Relaxed crystal structures

GaMoO4 (I41md), relaxed in r2SCAN+U:
{"group": "I4_1md", "cell": {"a": 6.411, "c": 6.196}, "sites": [["Ga", "4a", 0, 0, 0], ["Mo", "4a", 0, 0, 0.4819], ["O", "8b", 0, 0.1938, 0.2479], ["O", "8b", 0, 0.206, 0.7631]]}

FeMoO4 (C2/m), relaxed in r2SCAN+U:
{"group": "C2/m", "cell": {"a": 12.24, "b": 3.887, "c": 6.637, "beta": 107.32}, "sites": [["Fe", "4i", 0.1984, 0, 0.311], ["Mo", "4i", 0.1073, 0, 0.7249], ["O", "4i", 0.1359, 0, -0.0013], ["O", "4i", 0.258, 0, 0.6535], ["O", "4i", 0.0574, 0, 0.373], ["O", "4i", 0.3691, 0, 0.3066]]}

FeMoO4 (P21212), relaxed in r2SCAN+U:
{"group": "P2_12_12", "cell": {"a": 5.022, "b": 4.629, "c": 5.578}, "sites": [["Fe", "2a", 0, 0, 0.933], ["Mo", "2b", 0, 0.5, 0.4032], ["O", "4c", 0.1697, 0.2806, 0.1365], ["O", "4c", 0.3314, 0.7327, 0.3837]]}

FeMoO4 (P21), relaxed in r2SCAN+U:
{"group": "P2_1", "cell": {"a": 5.583, "b": 5.041, "c": 4.614, "beta": 89.78}, "sites": [["Fe", "2a", 0.9328, 0, 0.7552], ["Mo", "2a", 0.4022, 0.9856, 0.2504], ["O", "2a", 0.1455, 0.1666, 0.0321], ["O", "2a", 0.1295, 0.8255, 0.47], ["O", "2a", 0.3887, 0.3351, 0.4866], ["O", "2a", 0.3712, 0.6665, 0.02]]}

FeMoO4 (Pnc2), relaxed in r2SCAN+U:
{"group": "Pnc2", "cell": {"a": 4.888, "b": 4.623, "c": 5.703}, "sites": [["Fe", "2a", 0, 0, 0], ["Mo", "2b", 0.5, 0, 0.3464], ["O", "4c", 0.1841, 0.2237, 0.2834], ["O", "4c", 0.3324, 0.7391, 0.5637]]}

NaMoO2 (I41/amd), relaxed in r2SCAN+U:
{"group": "I4_1/amd", "origin": 1, "cell": {"a": 4.401, "c": 9.248}, "sites": [["Mo", "4a", 0, 0, 0], ["Na", "4b", 0, 0, 0.5], ["O", "8e", 0, 0, 0.2318]]}
